Relaxed surfaces of Ti4O5 (I4/m)

Miller indices refer to the conventional cell with roughly a = 6.7 Å, c = 4.1 Å. A slab's termination, or an adsorbate's site, needn't be the most stable one. Unless it was free, the lattice is the bulk crystal's, which may come from another functional.

A (310) slab (40 O and 32 Ti atoms), relaxed in r2SCAN+U:
72
Lattice="8.4569 0 0 2.1142 10.6506 0 0 0 21.2041" pbc="T T F"
O 4.223 0.097 7.22
O 2.106 10.548 7.195
O 2.116 1.911 7.303
O 4.185 8.442 7.304
O 8.501 8.442 7.27
O 6.326 1.915 7.393
Ti 8.462 2.226 7.431
O 8.452 4.275 7.396
Ti 4.236 6.16 7.41
Ti 8.441 6.212 7.401
Ti 4.196 2.151 7.497
O 4.218 4.132 7.479
O 2.122 6.585 7.547
O 6.322 6.566 7.562
Ti 2.122 8.618 7.568
Ti 6.34 8.661 7.569
Ti 4.233 10.568 7.65
Ti 8.44 10.554 7.623
Ti 8.456 4.354 9.358
Ti 2.09 2.077 9.457
Ti 6.367 2.071 9.501
Ti 4.224 4.368 9.451
O 4.223 6.482 9.491
O 8.45 6.495 9.477
Ti 4.23 8.605 9.514
Ti 8.438 8.592 9.48
O 2.116 0.009 9.569
O 6.338 0.018 9.561
O 4.234 2.237 9.567
O 8.449 2.24 9.638
O 2.11 4.203 9.567
O 6.341 4.191 9.581
Ti 2.104 6.313 9.621
Ti 6.34 6.316 9.609
O 2.104 8.448 9.566
O 6.338 8.449 9.606
Ti 6.345 0.143 11.617
O 2.113 2.282 11.619
O 6.333 2.27 11.635
O 4.221 4.23 11.621
O 8.45 4.229 11.641
O 2.111 6.446 11.648
O 6.335 6.449 11.641
O 8.454 8.641 11.63
Ti 2.115 0.188 11.704
Ti 4.219 2.069 11.724
Ti 8.453 2.075 11.716
Ti 2.099 4.372 11.685
Ti 6.345 4.375 11.703
Ti 2.104 8.544 11.733
Ti 6.348 8.535 11.746
O 4.225 8.683 11.717
O 6.392 10.607 11.741
O 10.523 10.613 11.733
Ti 2.097 6.534 13.583
Ti 6.362 6.544 13.583
O 4.206 2.33 13.722
O 8.467 2.336 13.718
Ti 4.246 4.264 13.683
Ti 8.455 4.275 13.693
Ti 4.231 8.485 13.702
Ti 8.443 8.463 13.662
O 8.449 10.545 13.682
Ti 4.205 0.294 13.809
Ti 8.465 0.291 13.823
O 2.125 4.513 13.807
O 6.324 4.521 13.843
O 2.149 8.647 13.93
O 4.231 10.495 13.858
O 8.458 6.359 13.992
O 4.23 6.453 14.013
O 6.3 8.667 13.951

A (310) slab with H2O added as an adsorbate (2 H, 41 O and 32 Ti atoms), relaxed in r2SCAN+U with the first 18 atoms held:
75
Lattice="8.4569 0 0 2.1142 10.6506 0 0 0 21.2041" pbc="T T F"
O 2.113 10.545 5.92
O 6.337 10.646 5.947
O 4.187 8.424 6.049
O 8.497 8.42 6.015
O 2.197 1.932 6.12
O 6.257 1.934 6.115
Ti 4.229 2.154 6.224
Ti 8.452 2.167 6.176
O 4.226 4.206 6.217
O 8.455 4.216 6.188
Ti 4.242 6.163 6.167
Ti 8.439 6.161 6.152
O 6.334 6.543 6.306
O 2.115 6.579 6.296
Ti 2.104 8.599 6.3
Ti 6.353 8.617 6.321
Ti 4.259 10.528 6.358
Ti 8.417 10.524 6.351
Ti 8.455 4.339 8.155
Ti 4.227 4.361 8.171
O 4.223 6.5 8.244
O 8.453 6.493 8.232
Ti 4.233 8.585 8.242
Ti 8.438 8.582 8.218
O 2.113 0.021 8.3
O 6.333 0.013 8.294
Ti 2.088 2.076 8.26
Ti 6.362 2.07 8.259
O 4.224 2.242 8.315
O 2.113 4.175 8.338
O 6.341 4.179 8.342
O 2.108 8.45 8.302
O 8.454 2.227 8.37
Ti 2.106 6.307 8.374
Ti 6.34 6.311 8.38
O 6.336 8.455 8.358
Ti 6.351 0.148 10.333
Ti 2.104 0.157 10.338
O 8.455 4.218 10.336
O 2.111 2.287 10.372
O 6.335 2.281 10.375
O 4.226 4.227 10.401
O 2.109 6.445 10.408
O 6.342 6.446 10.419
O 4.219 8.666 10.406
O 8.45 8.653 10.361
Ti 4.22 2.103 10.539
Ti 2.089 4.388 10.452
Ti 6.362 4.388 10.455
Ti 2.095 8.534 10.465
Ti 6.351 8.529 10.496
O 2.107 10.615 10.454
O 6.335 10.614 10.485
Ti 8.447 2.108 10.555
Ti 2.104 6.587 12.353
Ti 6.36 6.596 12.363
Ti 4.257 8.52 12.406
Ti 8.45 8.49 12.401
O 4.247 10.539 12.435
O 8.451 10.566 12.399
O 8.469 2.243 12.515
O 4.233 2.263 12.507
Ti 4.232 4.296 12.487
Ti 8.457 4.333 12.531
Ti 4.274 0.306 12.553
Ti 8.452 0.272 12.569
O 2.218 4.534 12.598
O 6.242 4.541 12.598
O 2.161 8.678 12.641
O 6.311 8.706 12.708
O 8.46 6.469 12.785
O 4.231 6.573 12.787
H 8.753 1.708 14.456
H 1.4 0.686 14.69
O 0.442 0.79 14.749

A (310) slab with H2O added as an adsorbate (2 H, 41 O and 32 Ti atoms), relaxed in r2SCAN+U with the first 18 atoms held:
75
Lattice="8.4569 0 0 2.1142 10.6506 0 0 0 21.2041" pbc="T T F"
O 2.113 10.545 5.92
O 6.337 10.646 5.947
O 4.187 8.424 6.049
O 8.497 8.42 6.015
O 2.197 1.932 6.12
O 6.257 1.934 6.115
Ti 4.229 2.154 6.224
Ti 8.452 2.167 6.176
O 4.226 4.206 6.217
O 8.455 4.216 6.188
Ti 4.242 6.163 6.167
Ti 8.439 6.161 6.152
O 6.334 6.543 6.306
O 2.115 6.579 6.296
Ti 2.104 8.599 6.3
Ti 6.353 8.617 6.321
Ti 4.259 10.528 6.358
Ti 8.417 10.524 6.351
Ti 8.455 4.34 8.155
Ti 4.227 4.36 8.17
O 4.222 6.498 8.244
O 8.453 6.494 8.232
Ti 4.233 8.583 8.241
Ti 8.44 8.584 8.219
O 2.111 0.019 8.3
O 6.338 0.015 8.296
Ti 2.087 2.074 8.26
Ti 6.363 2.071 8.259
O 4.224 2.241 8.308
O 2.112 4.176 8.338
O 6.341 4.178 8.343
O 2.109 8.45 8.305
O 8.454 2.228 8.378
Ti 2.106 6.308 8.374
Ti 6.34 6.311 8.378
O 6.337 8.455 8.355
Ti 6.338 0.149 10.337
Ti 2.112 0.154 10.337
O 8.453 4.226 10.338
O 2.109 2.285 10.374
O 6.338 2.283 10.374
O 4.225 4.228 10.392
O 2.106 6.444 10.408
O 6.34 6.446 10.416
O 4.223 8.662 10.405
O 8.453 8.655 10.362
Ti 4.222 2.097 10.534
Ti 2.089 4.386 10.451
Ti 6.36 4.389 10.456
Ti 2.098 8.534 10.47
Ti 6.352 8.525 10.492
O 2.112 10.617 10.469
O 6.336 10.608 10.477
Ti 8.451 2.117 10.565
Ti 2.09 6.584 12.352
Ti 6.361 6.589 12.363
Ti 4.237 8.522 12.408
Ti 8.434 8.489 12.401
O 4.229 10.538 12.422
O 8.452 10.572 12.415
O 8.449 2.229 12.536
O 4.225 2.273 12.497
Ti 4.228 4.315 12.471
Ti 8.451 4.294 12.532
Ti 4.243 0.297 12.575
Ti 8.436 0.283 12.551
O 2.209 4.531 12.598
O 6.239 4.529 12.607
O 2.145 8.678 12.659
O 6.299 8.699 12.683
O 8.455 6.463 12.781
O 4.223 6.568 12.782
O 4.365 0.688 14.826
H 5.149 1.249 14.77
H 3.637 1.32 14.884

A (310) slab with H2O added as an adsorbate (2 H, 41 O and 32 Ti atoms), relaxed in r2SCAN+U with the first 18 atoms held:
75
Lattice="8.4569 0 0 2.1142 10.6506 0 0 0 21.2041" pbc="T T F"
O 2.113 10.545 5.92
O 6.337 10.646 5.947
O 4.187 8.424 6.049
O 8.497 8.42 6.015
O 2.197 1.932 6.12
O 6.257 1.934 6.115
Ti 4.229 2.154 6.224
Ti 8.452 2.167 6.176
O 4.226 4.206 6.217
O 8.455 4.216 6.188
Ti 4.242 6.163 6.167
Ti 8.439 6.161 6.152
O 6.334 6.543 6.306
O 2.115 6.579 6.296
Ti 2.104 8.599 6.3
Ti 6.353 8.617 6.321
Ti 4.259 10.528 6.358
Ti 8.417 10.524 6.351
Ti 8.453 4.342 8.156
Ti 4.226 4.36 8.175
O 4.222 6.499 8.245
O 8.452 6.496 8.233
Ti 4.233 8.582 8.242
Ti 8.438 8.583 8.217
O 2.111 0.02 8.298
O 6.338 0.016 8.294
Ti 2.087 2.078 8.258
Ti 6.363 2.073 8.258
O 4.223 2.238 8.31
O 2.111 4.176 8.335
O 6.338 4.176 8.341
O 2.108 8.453 8.308
O 8.453 2.228 8.375
Ti 2.106 6.309 8.376
Ti 6.338 6.312 8.379
O 6.336 8.458 8.356
Ti 2.106 0.159 10.332
Ti 6.343 0.152 10.332
O 8.45 4.23 10.331
O 2.108 2.291 10.371
O 6.335 2.286 10.372
O 4.221 4.215 10.398
Ti 2.092 4.394 10.446
O 2.114 6.449 10.417
O 6.333 6.447 10.422
O 4.221 8.664 10.407
O 8.453 8.656 10.36
Ti 4.222 2.103 10.532
Ti 6.352 4.392 10.454
Ti 2.095 8.538 10.473
Ti 6.352 8.532 10.492
O 2.111 10.62 10.469
O 6.337 10.613 10.474
Ti 8.45 2.123 10.558
Ti 2.091 6.599 12.362
Ti 6.362 6.605 12.363
Ti 4.235 8.537 12.405
Ti 8.444 8.496 12.397
O 4.229 10.544 12.417
O 8.45 10.574 12.409
O 4.223 2.247 12.496
O 8.452 2.239 12.527
Ti 8.477 4.296 12.527
Ti 4.243 0.29 12.55
Ti 8.434 0.299 12.553
Ti 4.198 4.256 12.55
O 2.202 4.54 12.579
O 6.234 4.551 12.586
O 2.148 8.693 12.663
O 6.302 8.71 12.704
O 8.456 6.473 12.791
O 4.227 6.606 12.891
H 4.393 5.498 14.642
H 5.351 4.302 14.812
O 4.413 4.531 14.767

A (310) slab with H2O added as an adsorbate (2 H, 41 O and 32 Ti atoms), relaxed in r2SCAN+U with the first 18 atoms held:
75
Lattice="8.4569 0 0 2.1142 10.6506 0 0 0 21.2041" pbc="T T F"
O 2.113 10.545 5.92
O 6.337 10.646 5.947
O 4.187 8.424 6.049
O 8.497 8.42 6.015
O 2.197 1.932 6.12
O 6.257 1.934 6.115
Ti 4.229 2.154 6.224
Ti 8.452 2.167 6.176
O 4.226 4.206 6.217
O 8.455 4.216 6.188
Ti 4.242 6.163 6.167
Ti 8.439 6.161 6.152
O 6.334 6.543 6.306
O 2.115 6.579 6.296
Ti 2.104 8.599 6.3
Ti 6.353 8.617 6.321
Ti 4.259 10.528 6.358
Ti 8.417 10.524 6.351
Ti 8.454 4.34 8.156
Ti 4.227 4.361 8.176
O 4.223 6.5 8.244
O 8.455 6.495 8.231
Ti 4.235 8.582 8.24
Ti 8.439 8.583 8.217
O 2.112 0.019 8.298
O 6.338 0.016 8.294
Ti 2.089 2.076 8.261
Ti 6.362 2.073 8.26
O 4.224 2.241 8.318
O 2.112 4.177 8.337
O 6.338 4.175 8.341
O 2.109 8.45 8.305
O 8.454 2.227 8.375
Ti 2.106 6.308 8.373
Ti 6.341 6.311 8.379
O 6.338 8.458 8.355
Ti 6.345 0.149 10.332
Ti 2.107 0.154 10.331
O 8.454 4.224 10.331
O 2.112 2.285 10.376
O 6.335 2.284 10.375
O 4.224 4.225 10.402
Ti 2.095 4.39 10.449
O 2.106 6.446 10.407
O 6.345 6.442 10.421
O 4.224 8.662 10.4
O 8.454 8.655 10.358
Ti 4.222 2.105 10.547
Ti 6.358 4.39 10.455
Ti 2.098 8.533 10.469
Ti 6.353 8.524 10.49
O 2.112 10.616 10.468
O 6.339 10.616 10.473
Ti 8.452 2.118 10.56
Ti 2.093 6.59 12.351
Ti 6.362 6.588 12.362
Ti 4.227 8.514 12.401
Ti 8.444 8.487 12.395
O 4.229 10.532 12.414
O 8.449 10.566 12.411
Ti 4.238 0.264 12.543
O 4.224 2.246 12.516
O 8.454 2.232 12.528
Ti 4.174 4.293 12.549
Ti 8.491 4.295 12.523
Ti 8.435 0.291 12.552
O 2.197 4.531 12.599
O 6.269 4.534 12.587
O 2.146 8.683 12.661
O 6.297 8.696 12.696
O 8.459 6.465 12.779
O 4.222 6.57 12.769
H 5.626 4.001 14.403
H 4.546 2.944 14.59
O 4.7 3.894 14.695

A (310) slab with H2O added as an adsorbate (2 H, 41 O and 32 Ti atoms), relaxed in r2SCAN+U with the first 18 atoms held:
75
Lattice="8.4569 0 0 2.1142 10.6506 0 0 0 21.2041" pbc="T T F"
O 2.113 10.545 5.92
O 6.337 10.646 5.947
O 4.187 8.424 6.049
O 8.497 8.42 6.015
O 2.197 1.932 6.12
O 6.257 1.934 6.115
Ti 4.229 2.154 6.224
Ti 8.452 2.167 6.176
O 4.226 4.206 6.217
O 8.455 4.216 6.188
Ti 4.242 6.163 6.167
Ti 8.439 6.161 6.152
O 6.334 6.543 6.306
O 2.115 6.579 6.296
Ti 2.104 8.599 6.3
Ti 6.353 8.617 6.321
Ti 4.259 10.528 6.358
Ti 8.417 10.524 6.351
Ti 8.455 4.34 8.155
Ti 4.227 4.359 8.171
O 4.222 6.497 8.244
O 8.453 6.494 8.232
Ti 4.232 8.581 8.24
Ti 8.438 8.584 8.218
O 2.111 0.016 8.299
O 6.337 0.015 8.297
Ti 2.088 2.073 8.261
Ti 6.363 2.07 8.261
O 4.225 2.24 8.312
O 2.112 4.176 8.339
O 6.34 4.177 8.342
O 2.107 8.45 8.305
O 8.453 2.228 8.378
Ti 2.105 6.308 8.374
Ti 6.34 6.31 8.378
O 6.336 8.454 8.354
Ti 6.338 0.149 10.339
Ti 2.114 0.153 10.333
O 8.453 4.226 10.337
O 2.11 2.284 10.377
O 6.335 2.282 10.376
O 4.225 4.224 10.398
O 2.107 6.444 10.409
O 6.342 6.446 10.415
O 4.221 8.66 10.403
O 8.449 8.655 10.361
Ti 4.22 2.098 10.543
Ti 2.088 4.386 10.451
Ti 6.36 4.389 10.456
Ti 2.095 8.534 10.471
Ti 6.349 8.527 10.49
O 2.11 10.617 10.471
O 6.334 10.609 10.476
Ti 8.449 2.117 10.563
Ti 2.091 6.588 12.351
Ti 6.366 6.589 12.362
Ti 4.244 8.522 12.406
Ti 8.455 8.486 12.396
O 4.234 10.533 12.408
O 8.462 10.567 12.422
O 8.456 2.229 12.533
O 4.23 2.279 12.511
Ti 4.227 4.333 12.475
Ti 8.457 4.292 12.535
Ti 4.253 0.29 12.576
Ti 8.461 0.288 12.553
O 2.209 4.536 12.595
O 6.241 4.532 12.605
O 2.155 8.68 12.666
O 6.309 8.697 12.68
O 8.458 6.465 12.777
O 4.227 6.566 12.776
H 4.536 1.751 14.41
H 5.617 0.737 14.768
O 4.659 0.848 14.76

A (310) slab with NH3 added as an adsorbate (3 H, 1 N, 40 O and 32 Ti atoms), relaxed in r2SCAN+U with the first 18 atoms held:
76
Lattice="8.4569 0 0 2.1142 10.6506 0 0 0 21.2041" pbc="T T F"
O 2.113 10.545 5.92
O 6.337 10.646 5.947
O 4.187 8.424 6.049
O 8.497 8.42 6.015
O 2.197 1.932 6.12
O 6.257 1.934 6.115
Ti 4.229 2.154 6.224
Ti 8.452 2.167 6.176
O 4.226 4.206 6.217
O 8.455 4.216 6.188
Ti 4.242 6.163 6.167
Ti 8.439 6.161 6.152
O 6.334 6.543 6.306
O 2.115 6.579 6.296
Ti 2.104 8.599 6.3
Ti 6.353 8.617 6.321
Ti 4.259 10.528 6.358
Ti 8.417 10.524 6.351
Ti 8.461 4.339 8.156
Ti 4.231 4.358 8.17
O 4.227 6.496 8.244
O 8.457 6.495 8.232
Ti 4.237 8.579 8.239
Ti 8.443 8.581 8.215
O 2.115 0.014 8.302
O 6.34 0.012 8.295
Ti 2.09 2.069 8.26
Ti 6.367 2.067 8.26
O 4.229 2.238 8.314
O 2.119 4.174 8.339
O 6.346 4.174 8.341
O 2.112 8.45 8.306
O 8.458 2.228 8.365
Ti 2.109 6.306 8.372
Ti 6.345 6.309 8.376
O 6.342 8.454 8.36
Ti 2.11 0.147 10.338
Ti 6.36 0.142 10.334
O 8.465 4.227 10.333
O 2.119 2.277 10.377
O 6.342 2.276 10.376
O 4.238 4.22 10.399
O 2.116 6.434 10.406
O 6.35 6.433 10.417
O 8.462 8.643 10.357
O 4.23 8.65 10.402
Ti 4.228 2.092 10.532
Ti 2.101 4.376 10.452
Ti 6.376 4.375 10.454
Ti 2.104 8.52 10.47
Ti 6.361 8.512 10.496
O 2.118 10.6 10.477
O 6.346 10.593 10.486
Ti 8.457 2.102 10.56
Ti 2.111 6.564 12.353
Ti 6.37 6.577 12.362
Ti 4.257 8.506 12.394
Ti 8.448 8.471 12.39
O 4.251 10.524 12.417
O 8.452 10.548 12.413
Ti 4.264 0.296 12.536
O 4.24 2.243 12.52
O 8.461 2.225 12.536
Ti 4.24 4.278 12.479
Ti 8.451 4.278 12.525
Ti 8.452 0.279 12.586
O 2.23 4.51 12.599
O 6.257 4.516 12.602
O 2.165 8.661 12.649
O 6.311 8.693 12.711
O 8.469 6.453 12.795
O 4.241 6.55 12.785
N 8.525 0.5 14.861
H 0.867 1.104 15.025
H 7.698 1.008 15.156
H 2.277 10.331 15.448

A (310) slab with NH3 added as an adsorbate (3 H, 1 N, 40 O and 32 Ti atoms), relaxed in r2SCAN+U with the first 18 atoms held:
76
Lattice="8.4569 0 0 2.1142 10.6506 0 0 0 21.2041" pbc="T T F"
O 2.113 10.545 5.92
O 6.337 10.646 5.947
O 4.187 8.424 6.049
O 8.497 8.42 6.015
O 2.197 1.932 6.12
O 6.257 1.934 6.115
Ti 4.229 2.154 6.224
Ti 8.452 2.167 6.176
O 4.226 4.206 6.217
O 8.455 4.216 6.188
Ti 4.242 6.163 6.167
Ti 8.439 6.161 6.152
O 6.334 6.543 6.306
O 2.115 6.579 6.296
Ti 2.104 8.599 6.3
Ti 6.353 8.617 6.321
Ti 4.259 10.528 6.358
Ti 8.417 10.524 6.351
Ti 8.455 4.34 8.156
Ti 4.227 4.36 8.171
O 4.223 6.498 8.244
O 8.453 6.495 8.232
Ti 4.233 8.583 8.24
Ti 8.44 8.583 8.217
O 2.112 0.019 8.3
O 6.337 0.014 8.296
Ti 2.088 2.074 8.26
Ti 6.363 2.069 8.259
O 4.224 2.241 8.316
O 2.113 4.176 8.339
O 6.34 4.178 8.342
O 2.109 8.451 8.306
O 8.454 2.23 8.365
Ti 2.105 6.308 8.375
Ti 6.341 6.31 8.379
O 6.337 8.454 8.357
Ti 6.35 0.147 10.338
Ti 2.101 0.154 10.337
O 8.453 4.233 10.331
O 2.112 2.284 10.374
O 6.333 2.28 10.375
O 4.224 4.223 10.399
O 2.108 6.442 10.409
O 6.338 6.443 10.418
O 4.222 8.66 10.402
O 8.455 8.651 10.358
Ti 4.221 2.1 10.537
Ti 2.085 4.384 10.453
Ti 6.363 4.384 10.456
Ti 2.097 8.532 10.472
Ti 6.353 8.525 10.495
O 2.11 10.612 10.478
O 6.337 10.609 10.48
Ti 8.45 2.11 10.556
Ti 2.095 6.581 12.352
Ti 6.359 6.589 12.362
Ti 4.237 8.518 12.398
Ti 8.434 8.484 12.392
O 4.234 10.531 12.422
O 8.442 10.563 12.414
Ti 4.243 0.3 12.546
O 8.456 2.24 12.53
O 4.225 2.259 12.511
Ti 4.227 4.294 12.48
Ti 8.451 4.3 12.524
Ti 8.436 0.296 12.589
O 2.212 4.528 12.601
O 6.238 4.532 12.605
O 2.148 8.675 12.659
O 6.298 8.699 12.708
O 8.455 6.465 12.793
O 4.225 6.568 12.792
N 8.458 0.561 14.862
H 0.767 1.207 15.018
H 7.604 1.048 15.111
H 2.224 10.422 15.486

A (310) slab with NH3 added as an adsorbate (3 H, 1 N, 40 O and 32 Ti atoms), relaxed in r2SCAN+U with the first 18 atoms held:
76
Lattice="8.4569 0 0 2.1142 10.6506 0 0 0 21.2041" pbc="T T F"
O 2.113 10.545 5.92
O 6.337 10.646 5.947
O 4.187 8.424 6.049
O 8.497 8.42 6.015
O 2.197 1.932 6.12
O 6.257 1.934 6.115
Ti 4.229 2.154 6.224
Ti 8.452 2.167 6.176
O 4.226 4.206 6.217
O 8.455 4.216 6.188
Ti 4.242 6.163 6.167
Ti 8.439 6.161 6.152
O 6.334 6.543 6.306
O 2.115 6.579 6.296
Ti 2.104 8.599 6.3
Ti 6.353 8.617 6.321
Ti 4.259 10.528 6.358
Ti 8.417 10.524 6.351
Ti 8.455 4.338 8.146
Ti 4.227 4.356 8.171
O 4.223 6.492 8.247
O 8.452 6.49 8.236
Ti 4.231 8.577 8.244
Ti 8.437 8.578 8.224
O 2.105 0.01 8.301
O 6.339 0.01 8.297
Ti 2.089 2.07 8.278
Ti 6.361 2.072 8.278
O 4.226 2.241 8.318
O 8.448 2.224 8.313
O 2.112 4.174 8.34
O 6.342 4.178 8.349
O 2.107 8.451 8.305
Ti 2.105 6.304 8.375
Ti 6.341 6.307 8.382
O 6.336 8.45 8.361
Ti 2.086 0.155 10.335
Ti 6.341 0.154 10.332
O 8.461 4.19 10.348
Ti 8.487 2.063 10.423
O 2.177 2.28 10.393
O 6.31 2.276 10.405
O 4.23 4.218 10.41
O 2.1 6.432 10.406
O 6.339 6.441 10.418
O 4.214 8.653 10.414
O 8.447 8.65 10.379
Ti 2.088 4.364 10.453
Ti 6.367 4.364 10.467
Ti 2.091 8.532 10.468
Ti 6.345 8.531 10.499
O 6.329 10.613 10.501
O 10.554 10.619 10.543
Ti 4.24 2.091 10.552
Ti 2.098 6.551 12.341
Ti 6.332 6.592 12.358
Ti 4.236 8.515 12.415
Ti 8.415 8.494 12.423
O 4.16 10.538 12.408
O 8.483 10.583 12.409
O 4.2 2.259 12.514
Ti 4.223 4.283 12.497
Ti 4.235 0.282 12.592
O 8.696 2.207 12.574
Ti 8.398 4.406 12.555
O 2.195 4.505 12.608
O 6.233 4.529 12.622
O 2.134 8.605 12.651
O 6.284 8.702 12.715
Ti 8.384 0.058 12.82
H 1.184 2.223 12.796
O 8.436 6.484 12.78
O 4.215 6.555 12.767
N 8.375 0.081 14.774
H 8.311 0.92 15.338
H 2.036 9.937 15.401

A (310) slab with NH3 added as an adsorbate (3 H, 1 N, 40 O and 32 Ti atoms), relaxed in r2SCAN+U with the first 18 atoms held:
76
Lattice="8.4569 0 0 2.1142 10.6506 0 0 0 21.2041" pbc="T T F"
O 2.113 10.545 5.92
O 6.337 10.646 5.947
O 4.187 8.424 6.049
O 8.497 8.42 6.015
O 2.197 1.932 6.12
O 6.257 1.934 6.115
Ti 4.229 2.154 6.224
Ti 8.452 2.167 6.176
O 4.226 4.206 6.217
O 8.455 4.216 6.188
Ti 4.242 6.163 6.167
Ti 8.439 6.161 6.152
O 6.334 6.543 6.306
O 2.115 6.579 6.296
Ti 2.104 8.599 6.3
Ti 6.353 8.617 6.321
Ti 4.259 10.528 6.358
Ti 8.417 10.524 6.351
Ti 8.455 4.341 8.16
Ti 4.226 4.363 8.179
O 4.223 6.499 8.242
O 8.453 6.497 8.233
Ti 4.232 8.582 8.24
Ti 8.439 8.584 8.217
O 2.111 0.021 8.299
O 6.339 0.019 8.294
Ti 2.083 2.079 8.259
Ti 6.369 2.077 8.259
O 4.225 2.233 8.323
O 2.114 4.17 8.338
O 6.338 4.174 8.341
O 2.108 8.453 8.302
O 8.454 2.224 8.373
Ti 2.106 6.307 8.373
Ti 6.342 6.313 8.379
O 6.337 8.462 8.353
Ti 2.102 0.154 10.334
Ti 6.348 0.155 10.332
O 8.453 4.221 10.32
O 2.11 2.283 10.376
O 6.338 2.287 10.375
O 4.224 4.219 10.398
O 2.106 6.438 10.411
O 6.342 6.445 10.421
O 4.221 8.659 10.402
O 8.452 8.662 10.359
Ti 4.223 2.106 10.493
Ti 2.088 4.387 10.461
Ti 6.359 4.393 10.464
Ti 2.095 8.533 10.467
Ti 6.352 8.534 10.492
O 2.111 10.62 10.468
O 6.336 10.635 10.473
Ti 8.452 2.121 10.578
Ti 2.078 6.575 12.341
Ti 6.373 6.587 12.353
Ti 4.241 8.496 12.386
Ti 8.43 8.494 12.394
O 4.234 10.52 12.417
O 8.443 10.576 12.422
O 8.457 2.207 12.55
O 4.224 2.33 12.46
Ti 4.226 4.295 12.542
Ti 8.453 4.267 12.514
Ti 4.24 0.286 12.553
Ti 8.436 0.27 12.553
O 2.134 4.564 12.579
O 6.316 4.571 12.583
O 2.15 8.663 12.669
O 6.293 8.699 12.719
O 4.224 6.498 12.786
O 8.455 6.48 12.787
N 4.221 4.011 14.772
H 3.429 3.419 14.992
H 5.075 3.512 14.996
H 4.175 4.846 15.344

A (310) slab with NH3 added as an adsorbate (3 H, 1 N, 40 O and 32 Ti atoms), relaxed in r2SCAN+U with the first 18 atoms held:
76
Lattice="8.4569 0 0 2.1142 10.6506 0 0 0 21.2041" pbc="T T F"
O 2.113 10.545 5.92
O 6.337 10.646 5.947
O 4.187 8.424 6.049
O 8.497 8.42 6.015
O 2.197 1.932 6.12
O 6.257 1.934 6.115
Ti 4.229 2.154 6.224
Ti 8.452 2.167 6.176
O 4.226 4.206 6.217
O 8.455 4.216 6.188
Ti 4.242 6.163 6.167
Ti 8.439 6.161 6.152
O 6.334 6.543 6.306
O 2.115 6.579 6.296
Ti 2.104 8.599 6.3
Ti 6.353 8.617 6.321
Ti 4.259 10.528 6.358
Ti 8.417 10.524 6.351
Ti 8.455 4.34 8.157
Ti 4.227 4.361 8.178
O 4.223 6.5 8.245
O 8.453 6.495 8.231
Ti 4.234 8.582 8.24
Ti 8.439 8.583 8.217
O 2.112 0.02 8.298
O 6.338 0.017 8.293
Ti 2.089 2.077 8.26
Ti 6.362 2.074 8.259
O 4.225 2.24 8.314
O 2.113 4.175 8.336
O 6.34 4.175 8.34
O 2.109 8.451 8.304
O 8.454 2.226 8.377
Ti 2.107 6.307 8.374
Ti 6.34 6.311 8.379
O 6.338 8.458 8.356
Ti 6.344 0.15 10.33
Ti 2.107 0.157 10.332
O 8.454 4.224 10.331
O 2.111 2.287 10.375
O 6.335 2.285 10.374
O 4.225 4.223 10.395
O 2.106 6.443 10.411
O 6.34 6.445 10.421
O 4.223 8.663 10.4
O 8.454 8.654 10.357
Ti 4.222 2.107 10.547
Ti 2.098 4.389 10.45
Ti 6.351 4.391 10.454
Ti 2.097 8.533 10.468
Ti 6.353 8.528 10.493
O 2.112 10.616 10.466
O 6.338 10.616 10.474
Ti 8.452 2.121 10.562
Ti 2.093 6.588 12.351
Ti 6.354 6.593 12.362
Ti 4.233 8.523 12.398
Ti 8.435 8.486 12.392
O 4.227 10.537 12.417
O 8.45 10.567 12.416
Ti 4.243 0.276 12.546
Ti 8.432 0.292 12.548
O 4.22 2.243 12.508
O 8.45 2.231 12.535
Ti 8.449 4.299 12.521
Ti 4.224 4.277 12.577
O 2.2 4.535 12.589
O 6.243 4.539 12.587
O 2.145 8.68 12.66
O 6.296 8.7 12.711
O 8.452 6.465 12.798
O 4.222 6.589 12.811
N 4.227 4.001 14.805
H 5.008 3.388 15.007
H 3.371 3.496 15.007
H 4.281 4.81 15.412

A (310) slab with NH3 added as an adsorbate (3 H, 1 N, 40 O and 32 Ti atoms), relaxed in r2SCAN+U with the first 18 atoms held:
76
Lattice="8.4569 0 0 2.1142 10.6506 0 0 0 21.2041" pbc="T T F"
O 2.113 10.545 5.92
O 6.337 10.646 5.947
O 4.187 8.424 6.049
O 8.497 8.42 6.015
O 2.197 1.932 6.12
O 6.257 1.934 6.115
Ti 4.229 2.154 6.224
Ti 8.452 2.167 6.176
O 4.226 4.206 6.217
O 8.455 4.216 6.188
Ti 4.242 6.163 6.167
Ti 8.439 6.161 6.152
O 6.334 6.543 6.306
O 2.115 6.579 6.296
Ti 2.104 8.599 6.3
Ti 6.353 8.617 6.321
Ti 4.259 10.528 6.358
Ti 8.417 10.524 6.351
Ti 8.455 4.339 8.155
Ti 4.226 4.36 8.171
O 4.223 6.499 8.245
O 8.453 6.493 8.231
Ti 4.235 8.583 8.241
Ti 8.439 8.584 8.218
O 2.114 0.018 8.3
O 6.336 0.014 8.297
Ti 2.088 2.073 8.26
Ti 6.363 2.069 8.259
O 4.224 2.242 8.307
O 2.111 4.176 8.338
O 6.34 4.178 8.341
O 2.109 8.449 8.304
O 8.454 2.227 8.379
Ti 2.106 6.307 8.373
Ti 6.341 6.31 8.378
O 6.338 8.454 8.357
Ti 6.337 0.148 10.339
Ti 2.116 0.153 10.338
O 8.453 4.223 10.336
O 2.108 2.284 10.375
O 6.338 2.281 10.374
O 4.224 4.233 10.393
Ti 2.089 4.386 10.45
O 2.104 6.444 10.407
O 6.341 6.445 10.416
O 4.223 8.66 10.403
O 8.455 8.653 10.359
Ti 4.222 2.098 10.536
Ti 6.359 4.386 10.454
Ti 2.098 8.535 10.468
Ti 6.354 8.529 10.497
O 2.113 10.616 10.466
O 6.339 10.609 10.488
Ti 8.451 2.116 10.563
Ti 2.09 6.583 12.35
Ti 6.358 6.589 12.36
Ti 4.241 8.517 12.401
Ti 8.43 8.484 12.394
O 4.228 10.53 12.418
O 8.453 10.564 12.413
Ti 8.434 0.282 12.549
O 8.449 2.227 12.533
O 4.222 2.277 12.505
Ti 4.225 4.302 12.472
Ti 8.447 4.293 12.531
Ti 4.242 0.315 12.596
O 2.209 4.531 12.598
O 6.237 4.532 12.605
O 2.146 8.673 12.657
O 6.297 8.693 12.707
O 8.453 6.462 12.792
O 4.222 6.569 12.791
N 4.313 0.642 14.857
H 5.183 1.135 15.028
H 3.56 1.294 15.046
H 6.361 10.527 15.516
